Relaxed structures: amorphous Ge0.7Zr0.3O2 on 4H-SiC

The learned potential PET-MAD made the insulator by melting and quenching. DFT then relaxed each cell, the stacks only partly.

A periodic stack with two interfaces, and hydrogen caps where the channel is cut (C120Ge24H24O80Si120Zr10), relaxed in r2SCAN:
378
Lattice="9.2284 5.328 0 -9.2284 5.328 0 0 0 46.73" pbc="T T T"
Si -4.587 2.709 0.012
Si 1.558 2.673 0.023
Si 4.612 2.68 0.008
Si -3.086 5.326 0.033
Si -6.145 5.353 0.049
Si 3.089 5.373 0.005
Si 6.159 5.359 -0.001
Si -1.516 8.029 0.017
Si -9.199 5.33 0.062
C -3.071 1.792 0.645
C 0.02 1.786 0.633
C -7.666 4.442 0.646
C -1.524 4.431 0.566
C 1.538 4.46 0.595
C 4.625 4.457 0.596
C 7.692 4.463 0.641
C -3.063 7.119 0.595
C 0.013 7.119 0.619
C 3.099 7.146 0.619
C 3.088 1.797 0.675
C -4.611 4.465 0.657
Si -3.076 1.777 2.519
Si 0.003 1.779 2.52
Si 3.078 1.78 2.534
Si -4.615 4.443 2.531
Si -1.532 4.435 2.494
Si 1.535 4.444 2.499
Si 4.616 4.442 2.503
Si 7.689 4.442 2.52
Si -3.075 7.106 2.507
Si 0.005 7.105 2.505
Si 3.08 7.114 2.508
Si 1.544 9.763 2.523
C -1.538 0.888 3.142
C 1.538 0.888 3.142
C -6.152 3.552 3.142
C -3.076 3.552 3.142
C 0 3.552 3.142
C 3.076 3.552 3.142
C 6.152 3.552 3.142
C -4.614 6.216 3.142
C -1.538 6.216 3.142
C 1.538 6.216 3.142
C 4.614 6.216 3.142
C 0 8.88 3.142
Si -1.538 0.888 5.036
Si 1.538 0.888 5.036
Si -6.152 3.552 5.036
Si -3.076 3.552 5.036
Si 0 3.552 5.036
Si 3.076 3.552 5.036
Si 6.152 3.552 5.036
Si -4.614 6.216 5.036
Si -1.538 6.216 5.036
Si 1.538 6.216 5.036
Si 4.614 6.216 5.036
Si 0 8.88 5.036
C -3.076 1.776 5.666
C 0 1.776 5.666
C 3.076 1.776 5.666
C -7.69 4.44 5.666
C -4.614 4.44 5.666
C -1.538 4.44 5.666
C 1.538 4.44 5.666
C 4.614 4.44 5.666
C 7.69 4.44 5.666
C -3.076 7.104 5.666
C 0 7.104 5.666
C 3.076 7.104 5.666
Si -3.076 1.776 7.554
Si 0 1.776 7.554
Si 3.076 1.776 7.554
Si -7.69 4.44 7.554
Si -4.614 4.44 7.554
Si -1.538 4.44 7.554
Si 1.538 4.44 7.554
Si 4.614 4.44 7.554
Si 7.69 4.44 7.554
Si -3.076 7.104 7.554
Si 0 7.104 7.554
Si 3.076 7.104 7.554
C 0 0 8.178
C -4.614 2.664 8.178
C -1.538 2.664 8.178
C 1.538 2.664 8.178
C 4.614 2.664 8.178
C -6.152 5.328 8.178
C -3.076 5.328 8.178
C 0 5.328 8.178
C 3.076 5.328 8.178
C 6.152 5.328 8.178
C -1.538 7.992 8.178
C 1.538 7.992 8.178
Si 0 0 10.071
Si -4.614 2.664 10.071
Si -1.538 2.664 10.071
Si 1.538 2.664 10.071
Si 4.614 2.664 10.071
Si -6.152 5.328 10.071
Si -3.076 5.328 10.071
Si 0 5.328 10.071
Si 3.076 5.328 10.071
Si 6.152 5.328 10.071
Si -1.538 7.992 10.071
Si 1.538 7.992 10.071
C -3.076 1.776 10.702
C 0 1.776 10.702
C 3.076 1.776 10.702
C -7.69 4.44 10.702
C -4.614 4.44 10.702
C -1.538 4.44 10.702
C 1.538 4.44 10.702
C 4.614 4.44 10.702
C 7.69 4.44 10.702
C -3.076 7.104 10.702
C 0 7.104 10.702
C 3.076 7.104 10.702
H -3.076 1.776 11.772
H 0 1.776 11.772
H 3.076 1.776 11.772
H -7.69 4.44 11.772
H -4.614 4.44 11.772
H -1.538 4.44 11.772
H 1.538 4.44 11.772
H 4.614 4.44 11.772
H 7.69 4.44 11.772
H -3.076 7.104 11.772
H 0 7.104 11.772
H 3.076 7.104 11.772
H -3.076 1.776 15.632
H 0 1.776 15.632
H 3.076 1.776 15.632
H -7.69 4.44 15.632
H -4.614 4.44 15.632
H -1.538 4.44 15.632
H 1.538 4.44 15.632
H 4.614 4.44 15.632
H 7.69 4.44 15.632
H -3.076 7.104 15.632
H 0 7.104 15.632
H 3.076 7.104 15.632
C -3.076 1.776 16.702
C 0 1.776 16.702
C 3.076 1.776 16.702
C -7.69 4.44 16.702
C -4.614 4.44 16.702
C -1.538 4.44 16.702
C 1.538 4.44 16.702
C 4.614 4.44 16.702
C 7.69 4.44 16.702
C -3.076 7.104 16.702
C 0 7.104 16.702
C 3.076 7.104 16.702
Si 0 0 17.333
Si -4.614 2.664 17.333
Si -1.538 2.664 17.333
Si 1.538 2.664 17.333
Si 4.614 2.664 17.333
Si -6.152 5.328 17.333
Si -3.076 5.328 17.333
Si 0 5.328 17.333
Si 3.076 5.328 17.333
Si 6.152 5.328 17.333
Si -1.538 7.992 17.333
Si 1.538 7.992 17.333
C 0 0 19.227
C -4.614 2.664 19.227
C -1.538 2.664 19.227
C 1.538 2.664 19.227
C 4.614 2.664 19.227
C -6.152 5.328 19.227
C -3.076 5.328 19.227
C 0 5.328 19.227
C 3.076 5.328 19.227
C 6.152 5.328 19.227
C -1.538 7.992 19.227
C 1.538 7.992 19.227
Si -3.076 1.776 19.85
Si 0 1.776 19.85
Si 3.076 1.776 19.85
Si -7.69 4.44 19.85
Si -4.614 4.44 19.85
Si -1.538 4.44 19.85
Si 1.538 4.44 19.85
Si 4.614 4.44 19.85
Si 7.69 4.44 19.85
Si -3.076 7.104 19.85
Si 0 7.104 19.85
Si 3.076 7.104 19.85
C -3.076 1.776 21.738
C 0 1.776 21.738
C 3.076 1.776 21.738
C -7.69 4.44 21.738
C -4.614 4.44 21.738
C -1.538 4.44 21.738
C 1.538 4.44 21.738
C 4.614 4.44 21.738
C 7.69 4.44 21.738
C -3.076 7.104 21.738
C 0 7.104 21.738
C 3.076 7.104 21.738
Si -1.538 0.888 22.368
Si 1.538 0.888 22.368
Si -6.152 3.552 22.368
Si -3.076 3.552 22.368
Si 0 3.552 22.368
Si 3.076 3.552 22.368
Si 6.152 3.552 22.368
Si -4.614 6.216 22.368
Si -1.538 6.216 22.368
Si 1.538 6.216 22.368
Si 4.614 6.216 22.368
Si 0 8.88 22.368
C -1.538 0.888 24.262
C 1.538 0.888 24.262
C -6.152 3.552 24.262
C -3.076 3.552 24.262
C 0 3.552 24.262
C 3.076 3.552 24.262
C 6.152 3.552 24.262
C -4.614 6.216 24.262
C -1.538 6.216 24.262
C 1.538 6.216 24.262
C 4.614 6.216 24.262
C 0 8.88 24.262
Si -0.008 1.78 24.872
Si 3.068 1.777 24.895
Si -7.681 4.443 24.86
Si -4.608 4.428 24.885
Si -1.541 4.439 24.888
Si 1.534 4.424 24.941
Si 4.606 4.436 24.906
Si 7.681 4.434 24.857
Si -3.073 7.103 24.896
Si -0.007 7.101 24.906
Si 3.075 7.101 24.887
Si 6.151 7.098 24.897
C -0.044 1.766 26.731
C -7.674 4.451 26.729
C -1.565 9.75 26.702
C -4.596 4.401 26.776
C -1.55 4.429 26.771
C 4.581 4.429 26.818
C -6.172 7.091 26.78
C -3.077 7.098 26.793
C -0.02 7.099 26.816
C 3.056 7.095 26.766
C 6.135 7.077 26.794
C 1.513 4.386 26.902
Si -0.027 10.637 27.239
Si 1.523 8.016 27.341
Si -1.564 2.648 27.396
Si -6.123 5.311 27.356
Si -3.066 5.313 27.376
Si 3.04 5.334 27.446
Si 6.15 5.293 27.395
Si 4.601 7.947 27.413
Si -4.635 7.972 27.392
Si -1.55 8.029 27.434
Si 1.476 2.537 27.505
Si -0.035 5.316 27.456
O -0.101 10.51 28.843
O -1.58 2.741 29.034
O 6.143 5.207 29.027
O -5.896 5.309 28.996
O -4.61 7.819 29.045
O 1.591 8.102 28.955
O 1.317 2.132 29.091
O -3.103 5.348 29.093
O -0.239 5.279 29.08
O 3.008 5.504 29.09
O 4.602 7.857 29.08
O -1.577 8.216 29.066
Ge -4.588 6.214 29.734
Ge 7.212 4.288 30.106
Ge 3.716 6.75 30.105
Ge 0.321 0.954 30.193
Zr -1.288 4.204 30.355
Ge 1.441 8.802 30.534
O -7.655 5.175 30.902
O 8.092 5.51 31.005
O -0.029 2.479 31.219
O 2.69 7.684 31.215
O 4.592 5.813 31.337
O 2.735 3.463 31.436
O 0.116 8.072 31.4
O -2.877 8.746 31.394
O -4.645 6.313 31.456
O -2.603 4.51 31.85
O 0.205 4.943 31.828
Ge 1.122 3.47 32.103
Ge 3.735 4.654 32.291
Ge -3.968 5.19 32.642
Zr 0.614 6.821 32.846
O -5.047 3.898 33.094
O 2.415 5.366 33.301
Zr -2.719 8.258 33.253
O -7.275 5.612 33.546
O -1.192 6.994 33.518
O 4.505 3.813 33.632
O 1.087 2.962 33.807
Ge -6.515 4.096 34.045
O 7.458 4.478 33.974
O 1.661 8.089 34.013
O -3.802 6.283 34.07
Ge 1.423 1.433 34.726
Zr 2.698 4.208 35.061
Ge 7.721 5.386 35.401
O 6.652 6.773 35.363
O 0.096 0.772 35.639
O -5.92 4.508 35.647
O 2.678 2.215 35.661
O 1.149 5.238 35.806
Zr -4.328 5.509 36.029
O -2.866 4.202 36.247
O 3.945 5.06 36.266
Ge -2.87 2.52 36.704
O 7.284 4.269 36.703
O -0.22 7.427 37.114
O 4.675 7.723 37.165
Ge 0.797 6.012 37.328
Ge 3.884 6.224 37.541
O -4.659 6.189 37.821
Ge -0.943 8.795 37.92
O -1.787 2.049 38.003
O 2.273 6.626 38.056
O 0.052 4.765 38.303
O 0.026 10.181 38.45
O 4.841 5.46 38.782
Ge -0.776 0.986 38.981
O 0.602 2.003 39.328
O -1.788 8.229 39.317
Ge 0.556 3.749 39.645
Ge -4.63 6.197 39.559
O 2.184 4.298 40.032
O -3.149 5.432 40.078
O -4.538 7.837 40.135
O 7.213 5.679 40.189
Ge 5.5 6.235 40.19
O -3.866 2.581 40.26
O -5.943 5.34 40.359
O -0.747 3.806 40.773
Zr -2.953 8.699 40.84
Zr -2.66 3.914 41.174
O 4.816 4.996 41.337
Ge 2.928 4.941 41.496
O 2.659 6.599 41.98
Ge -6.048 5.159 42.103
O -2.583 7.587 42.36
O -4.56 4.313 42.597
O -7.531 4.418 42.565
O -6.007 6.817 42.73
O 2.169 4.244 42.886
O -2.977 2.233 42.962
O -2.11 4.628 43.022
O 7.925 5.201 42.974
O 0.047 7.237 42.994
Zr -1.655 6.496 43.75
Zr 0.189 9.242 43.721
Zr 1.734 6.115 43.767
Ge -3.476 3.761 43.979
Ge 7.141 6.394 43.991
Ge 3.075 1.802 44.424
O -0.003 5.484 45.01
O -1.566 2.463 45.065
O 1.663 2.585 45.106
O 4.501 2.599 45.085
O -4.504 2.865 45.104
O -3.116 5.279 45.094
O 6.161 5.433 45.09
O -6.13 5.492 45.135
O 3.023 5.539 45.135
O 1.496 8.026 45.051
O -1.477 8.051 45.095
O 0.058 10.6 45.178
Si -1.521 2.621 46.725
Si 0.009 5.355 46.668
Si 1.554 8.014 46.705

A periodic stack with two interfaces, and hydrogen caps where the channel is cut (C120Ge24H24O80Si120Zr10), relaxed in r2SCAN:
378
Lattice="9.2284 5.328 0 -9.2284 5.328 0 0 0 46.7311" pbc="T T T"
Si -4.592 2.684 0.012
Si -3.087 5.348 0.022
Si 3.115 5.347 0.022
Si -4.572 7.971 0.002
Si 1.614 2.697 0.052
Si -1.52 7.969 0.083
Si 1.549 7.984 0.064
C 0.051 1.768 0.601
C -1.549 4.437 0.633
C 4.639 4.433 0.586
C -4.643 4.464 0.577
C 1.565 4.471 0.628
C 0.017 7.082 0.631
C 6.177 7.089 0.57
C -1.52 9.754 0.649
C 1.542 9.758 0.638
C -6.109 7.11 0.665
C -3.059 7.103 0.681
C 3.104 7.106 0.661
Si 0.01 1.773 2.496
Si -7.689 4.442 2.513
Si -4.624 4.448 2.49
Si -1.541 4.442 2.504
Si 1.542 4.45 2.511
Si 4.619 4.439 2.495
Si 7.692 4.441 2.517
Si -6.141 7.103 2.524
Si -3.076 7.105 2.535
Si 0.002 7.098 2.516
Si 3.081 7.104 2.529
Si 6.157 7.1 2.483
C -1.538 0.888 3.142
C 1.538 0.888 3.142
C -6.152 3.552 3.142
C -3.076 3.552 3.142
C 0 3.552 3.142
C 3.076 3.552 3.142
C 6.152 3.552 3.142
C -4.614 6.216 3.142
C -1.538 6.216 3.142
C 1.538 6.216 3.142
C 4.614 6.216 3.142
C 0 8.88 3.142
Si -1.538 0.888 5.036
Si 1.538 0.888 5.036
Si -6.152 3.552 5.036
Si -3.076 3.552 5.036
Si 0 3.552 5.036
Si 3.076 3.552 5.036
Si 6.152 3.552 5.036
Si -4.614 6.216 5.036
Si -1.538 6.216 5.036
Si 1.538 6.216 5.036
Si 4.614 6.216 5.036
Si 0 8.88 5.036
C -3.076 1.776 5.666
C 0 1.776 5.666
C 3.076 1.776 5.666
C -7.69 4.44 5.666
C -4.614 4.44 5.666
C -1.538 4.44 5.666
C 1.538 4.44 5.666
C 4.614 4.44 5.666
C 7.69 4.44 5.666
C -3.076 7.104 5.666
C 0 7.104 5.666
C 3.076 7.104 5.666
Si -3.076 1.776 7.554
Si 0 1.776 7.554
Si 3.076 1.776 7.554
Si -7.69 4.44 7.554
Si -4.614 4.44 7.554
Si -1.538 4.44 7.554
Si 1.538 4.44 7.554
Si 4.614 4.44 7.554
Si 7.69 4.44 7.554
Si -3.076 7.104 7.554
Si 0 7.104 7.554
Si 3.076 7.104 7.554
C 0 0 8.178
C -4.614 2.664 8.178
C -1.538 2.664 8.178
C 1.538 2.664 8.178
C 4.614 2.664 8.178
C -6.152 5.328 8.178
C -3.076 5.328 8.178
C 0 5.328 8.178
C 3.076 5.328 8.178
C 6.152 5.328 8.178
C -1.538 7.992 8.178
C 1.538 7.992 8.178
Si 0 0 10.071
Si -4.614 2.664 10.071
Si -1.538 2.664 10.071
Si 1.538 2.664 10.071
Si 4.614 2.664 10.071
Si -6.152 5.328 10.071
Si -3.076 5.328 10.071
Si 0 5.328 10.071
Si 3.076 5.328 10.071
Si 6.152 5.328 10.071
Si -1.538 7.992 10.071
Si 1.538 7.992 10.071
C -3.076 1.776 10.702
C 0 1.776 10.702
C 3.076 1.776 10.702
C -7.69 4.44 10.702
C -4.614 4.44 10.702
C -1.538 4.44 10.702
C 1.538 4.44 10.702
C 4.614 4.44 10.702
C 7.69 4.44 10.702
C -3.076 7.104 10.702
C 0 7.104 10.702
C 3.076 7.104 10.702
H -3.076 1.776 11.772
H 0 1.776 11.772
H 3.076 1.776 11.772
H -7.69 4.44 11.772
H -4.614 4.44 11.772
H -1.538 4.44 11.772
H 1.538 4.44 11.772
H 4.614 4.44 11.772
H 7.69 4.44 11.772
H -3.076 7.104 11.772
H 0 7.104 11.772
H 3.076 7.104 11.772
H -3.076 1.776 15.632
H 0 1.776 15.632
H 3.076 1.776 15.632
H -7.69 4.44 15.632
H -4.614 4.44 15.632
H -1.538 4.44 15.632
H 1.538 4.44 15.632
H 4.614 4.44 15.632
H 7.69 4.44 15.632
H -3.076 7.104 15.632
H 0 7.104 15.632
H 3.076 7.104 15.632
C -3.076 1.776 16.702
C 0 1.776 16.702
C 3.076 1.776 16.702
C -7.69 4.44 16.702
C -4.614 4.44 16.702
C -1.538 4.44 16.702
C 1.538 4.44 16.702
C 4.614 4.44 16.702
C 7.69 4.44 16.702
C -3.076 7.104 16.702
C 0 7.104 16.702
C 3.076 7.104 16.702
Si 0 0 17.333
Si -4.614 2.664 17.333
Si -1.538 2.664 17.333
Si 1.538 2.664 17.333
Si 4.614 2.664 17.333
Si -6.152 5.328 17.333
Si -3.076 5.328 17.333
Si 0 5.328 17.333
Si 3.076 5.328 17.333
Si 6.152 5.328 17.333
Si -1.538 7.992 17.333
Si 1.538 7.992 17.333
C 0 0 19.227
C -4.614 2.664 19.227
C -1.538 2.664 19.227
C 1.538 2.664 19.227
C 4.614 2.664 19.227
C -6.152 5.328 19.227
C -3.076 5.328 19.227
C 0 5.328 19.227
C 3.076 5.328 19.227
C 6.152 5.328 19.227
C -1.538 7.992 19.227
C 1.538 7.992 19.227
Si -3.076 1.776 19.85
Si 0 1.776 19.85
Si 3.076 1.776 19.85
Si -7.69 4.44 19.85
Si -4.614 4.44 19.85
Si -1.538 4.44 19.85
Si 1.538 4.44 19.85
Si 4.614 4.44 19.85
Si 7.69 4.44 19.85
Si -3.076 7.104 19.85
Si 0 7.104 19.85
Si 3.076 7.104 19.85
C -3.076 1.776 21.738
C 0 1.776 21.738
C 3.076 1.776 21.738
C -7.69 4.44 21.738
C -4.614 4.44 21.738
C -1.538 4.44 21.738
C 1.538 4.44 21.738
C 4.614 4.44 21.738
C 7.69 4.44 21.738
C -3.076 7.104 21.738
C 0 7.104 21.738
C 3.076 7.104 21.738
Si -1.538 0.888 22.369
Si 1.538 0.888 22.369
Si -6.152 3.552 22.369
Si -3.076 3.552 22.369
Si 0 3.552 22.369
Si 3.076 3.552 22.369
Si 6.152 3.552 22.369
Si -4.614 6.216 22.369
Si -1.538 6.216 22.369
Si 1.538 6.216 22.369
Si 4.614 6.216 22.369
Si 0 8.88 22.369
C -1.538 0.888 24.262
C 1.538 0.888 24.262
C -6.152 3.552 24.262
C -3.076 3.552 24.262
C 0 3.552 24.262
C 3.076 3.552 24.262
C 6.152 3.552 24.262
C -4.614 6.216 24.262
C -1.538 6.216 24.262
C 1.538 6.216 24.262
C 4.614 6.216 24.262
C 0 8.88 24.262
Si -0.001 1.772 24.89
Si 3.074 1.785 24.886
Si -7.694 4.444 24.885
Si -4.611 4.442 24.89
Si -1.547 4.449 24.891
Si 1.534 4.449 24.886
Si 4.613 4.442 24.917
Si 7.684 4.44 24.919
Si -3.084 7.118 24.915
Si 0.001 7.109 24.91
Si 6.152 7.101 24.911
Si 3.076 7.114 24.954
C 3.046 1.779 26.743
C -4.614 4.433 26.743
C 1.504 4.442 26.741
C 1.527 9.763 26.73
C -0.011 1.75 26.761
C -1.577 4.446 26.753
C 4.588 4.43 26.792
C -3.114 7.129 26.799
C -0.005 7.098 26.782
C 6.161 7.073 26.787
C -1.562 9.741 26.801
C 3.078 7.115 26.903
Si -1.536 2.675 27.375
Si 1.509 2.674 27.357
Si -6.17 5.333 27.351
Si -0.033 5.335 27.405
Si -3.113 5.37 27.431
Si -0.011 10.641 27.441
Si -4.553 2.707 27.49
Si 4.549 2.682 27.483
Si 3.043 5.313 27.468
Si 6.125 5.32 27.516
Si -1.552 7.98 27.468
Si 1.498 8.054 27.504
O -6.077 5.319 28.936
O -1.434 2.714 28.984
O 1.435 2.767 28.991
O 2.943 5.093 29.05
O -0.165 5.247 29.029
O -3.176 5.498 29.046
O 0 10.52 29.027
O 4.311 2.611 29.106
O -4.258 2.798 29.062
O 6.043 5.207 29.102
O -1.478 7.819 29.082
O 1.33 8.218 29.084
Ge -0.183 3.376 30.186
Ge 2.719 3.68 30.173
Zr -4.895 6.018 30.348
Ge 0.32 9.214 30.313
Ge -3.242 3.293 30.478
Zr -1.203 6.372 30.508
O -1.674 4.236 30.892
O 1.193 4.187 31.022
O -0.204 1.865 31.089
O 2.778 1.932 31.149
O -4.451 4.325 31.204
O -7.656 4.81 31.183
Zr 6.231 5.196 31.169
O -1.237 9.664 31.177
O -3.019 1.803 31.292
O 4.008 4.3 31.27
O 0.319 7.596 31.284
O -3.099 6.648 31.429
Ge 1.231 1.129 31.654
O -0.95 6.108 32.723
Ge 3.764 4.743 33.012
Ge -2.667 5.972 33.046
O 5.442 5.143 33.105
O 2.457 5.88 33.246
Zr 0.868 7.063 33.315
O 0.958 1.044 33.373
O -3 4.372 33.605
O 1.632 8.819 33.779
O -5.698 5.69 33.927
O 3.316 3.317 33.95
O -3.351 7.224 34.061
Ge -7.368 5.143 34.213
Ge -5.058 7.228 34.483
O -0.047 6.956 35.159
Ge -2.72 3.705 35.252
O -7.901 5.475 35.837
O -2.201 5.243 36.069
O -5.144 7.17 36.216
Ge -1.31 6.721 36.279
O -2.381 8.088 36.653
O 2.349 5.603 37.207
Ge -3.963 7.733 37.349
Ge -7.676 4.764 37.385
O 1.142 8.413 37.467
O 1.651 2.819 37.615
O -5.991 4.923 37.849
O -1.21 2.397 37.868
O -0.692 6.375 38.009
O 4.454 3.765 38.097
Ge 2.734 4.121 38.065
O -3.877 3.222 38.326
O -8.631 5.642 38.546
O -3.613 6.447 38.499
Zr 1.43 6.791 38.522
Ge 0.386 2.051 38.576
Ge -2.332 2.888 39.116
Ge -5.229 3.984 39.085
Ge -2.063 6.071 39.188
O 2.19 4.835 39.618
O 2.829 8.066 39.65
O -1.884 4.455 39.77
O -2.738 1.607 40.221
O 0.184 2.664 40.175
O 2.837 2.123 40.359
O 0.638 6.997 40.43
O -4.884 4.899 40.558
O -1.919 7.02 40.624
Zr 1.679 3.62 41.214
Ge -6.065 6.029 41.245
O -7.441 4.96 41.541
Zr 1.77 8.338 41.475
Ge -0.669 6.548 41.79
Ge -2.537 1.468 41.952
O 0.258 5.005 42.058
O 7.903 5.596 42.372
O -2.146 3.041 42.536
O 3.113 3.973 42.616
O 5.273 5.972 42.577
O -0.053 8.098 42.589
O 2.921 7.413 42.748
O -5.634 6.557 42.887
O 0.91 2.357 42.952
O -1.814 5.953 43.092
O -2.944 8.434 43.082
Zr -0.713 3.859 43.631
Zr 4.702 4.403 43.588
Zr -1.149 9.566 43.706
Ge 2.234 1.654 43.961
Ge -2.843 6.969 44.176
Ge 3.093 7.252 44.428
O 6.308 5.079 45.033
O -1.377 2.688 45.115
O -0.035 5.158 45.092
O -3.185 5.501 45.126
O 3.302 5.547 45.056
O -6.571 5.605 45.079
O -4.413 7.927 45.074
O 4.503 8.02 45.098
O -0.052 10.463 45.099
O 1.92 2.888 45.189
O -1.571 7.878 45.161
O 1.639 7.895 45.152
Si -1.494 2.667 46.71
Si -0.005 5.301 46.689
Si 6.206 5.293 46.651
Si -6.223 5.386 46.673
Si 0.01 10.628 46.72
